Relaxed structures: Fm-3m Ir(100) on P4/nmm LaCuOS(102)

6 cells of Ir(100) on 1 of LaCuOS(102), with [001] along [010]; the film is strained by +3.4% and +0.9% in the plane and −1.5% along its normal. The learned potential PET-MAD placed the film on the substrate, for up to three pairs of terminations. DFT then relaxed up to 6 Å on each side of the interface, with the rest of the substrate held and the rest of the film rigid, and the same atoms of each slab alone.

The interface (Cu14Ir42La14O14S14), relaxed in r2SCAN+rVV10:
98
Lattice="3.9645 0 0 0 11.5979 0 0 0 46.08" pbc="T T F"
O 0 1.165 7.047
Cu 0.004 7.125 7.627
S 0.002 9.42 7.646
La 3.963 3.402 7.73
La 1.979 0.236 7.832
S 1.986 5.981 7.905
O 1.982 2.492 8.513
Cu 1.983 8.502 8.63
O 0 3.828 9.975
Cu 0.002 9.699 9.993
S 0.006 0.429 10.494
La 3.962 6.136 10.571
La 1.981 2.91 10.872
S 1.986 8.666 10.967
O 1.982 5.188 11.42
Cu 1.984 11.006 11.395
Cu 0 0.756 12.863
O 0 6.555 12.863
S 0 3.095 13.389
La 0 8.835 13.444
La 1.982 5.631 13.729
S 1.982 11.371 13.785
Cu 1.982 2.112 14.31
O 1.982 7.911 14.31
Cu 0 3.467 15.757
O 0 9.266 15.757
S 0 5.806 16.282
La 0 11.545 16.338
La 1.982 8.342 16.622
S 1.982 2.483 16.678
Cu 1.982 4.822 17.203
O 1.982 10.621 17.203
O 0 0.378 18.65
Cu 0 6.177 18.65
La 0 2.657 19.231
S 0 8.516 19.175
La 1.982 11.052 19.515
S 1.982 5.194 19.571
O 1.982 1.733 20.097
Cu 1.982 7.532 20.097
O 0 3.083 21.54
Cu 0 8.836 21.513
La 0 5.376 22.13
S 3.961 11.202 22.081
La 1.982 2.164 22.427
S 1.982 7.912 22.49
Cu 1.977 10.231 22.816
O 1.983 4.439 22.965
O 0.001 5.904 24.405
Cu 0.009 11.515 24.44
S 0 2.219 24.944
La 0.001 8.193 25.062
La 1.983 4.931 25.288
S 1.988 10.635 25.397
O 1.983 7.283 25.834
Cu 1.982 1.556 26.084
Ir 3.964 1.463 27.82
Ir 1.982 7.208 27.841
Ir 1.982 11.01 27.76
Ir 1.982 3.39 27.972
Ir 0 5.236 27.969
Ir 3.964 9.144 27.971
Ir 1.982 1.367 29.646
Ir 0 11.132 29.65
Ir 3.964 3.31 29.715
Ir 1.982 5.327 29.717
Ir 0 7.204 29.683
Ir 1.982 9.135 29.687
Ir 3.964 1.409 31.611
Ir 1.982 3.341 31.595
Ir 3.964 5.263 31.611
Ir 1.982 7.228 31.612
Ir 3.964 9.162 31.589
Ir 1.982 11.071 31.58
Ir 1.982 1.413 33.476
Ir 3.964 3.346 33.476
Ir 1.982 5.279 33.476
Ir 3.964 7.212 33.476
Ir 1.982 9.145 33.476
Ir 3.964 11.078 33.476
Ir 0 1.413 35.379
Ir 1.982 3.346 35.379
Ir 0 5.279 35.379
Ir 1.982 7.212 35.379
Ir 0 9.145 35.379
Ir 1.982 11.078 35.379
Ir 1.983 1.412 37.281
Ir 0.001 3.345 37.281
Ir 1.983 5.278 37.281
Ir 0.001 7.211 37.281
Ir 1.983 9.144 37.281
Ir 0.001 11.077 37.281
Ir 0.004 1.412 39.06
Ir 1.986 3.345 39.06
Ir 0.004 5.278 39.06
Ir 1.986 7.211 39.06
Ir 0.004 9.144 39.06
Ir 1.986 11.077 39.06

The strained slab of Fm-3m Ir(100) alone (Ir42), relaxed in r2SCAN+rVV10:
42
Lattice="3.9645 0 0 0 11.5979 0 0 0 25.6" pbc="T T F"
Ir 3.961 1.404 7.235
Ir 1.979 3.337 7.235
Ir 3.961 5.27 7.235
Ir 1.979 7.203 7.235
Ir 3.961 9.136 7.235
Ir 1.979 11.069 7.235
Ir 1.979 1.404 9.002
Ir 3.961 3.337 9.002
Ir 1.979 5.27 9.002
Ir 3.961 7.203 9.002
Ir 1.979 9.136 9.002
Ir 3.961 11.069 9.002
Ir 3.961 1.404 10.927
Ir 1.979 3.337 10.927
Ir 3.961 5.27 10.927
Ir 1.979 7.203 10.927
Ir 3.961 9.136 10.927
Ir 1.979 11.069 10.927
Ir 1.979 1.404 12.798
Ir 3.961 3.337 12.798
Ir 1.979 5.27 12.798
Ir 3.961 7.203 12.798
Ir 1.979 9.136 12.798
Ir 3.961 11.069 12.798
Ir 3.962 1.404 14.701
Ir 1.979 3.337 14.701
Ir 3.962 5.27 14.701
Ir 1.979 7.203 14.701
Ir 3.962 9.136 14.701
Ir 1.979 11.069 14.701
Ir 1.981 1.403 16.603
Ir 3.963 3.336 16.603
Ir 1.981 5.269 16.603
Ir 3.963 7.202 16.603
Ir 1.981 9.135 16.603
Ir 3.963 11.068 16.603
Ir 0.001 1.403 18.382
Ir 1.984 3.336 18.382
Ir 0.001 5.269 18.382
Ir 1.984 7.201 18.382
Ir 0.001 9.134 18.382
Ir 1.984 11.067 18.382
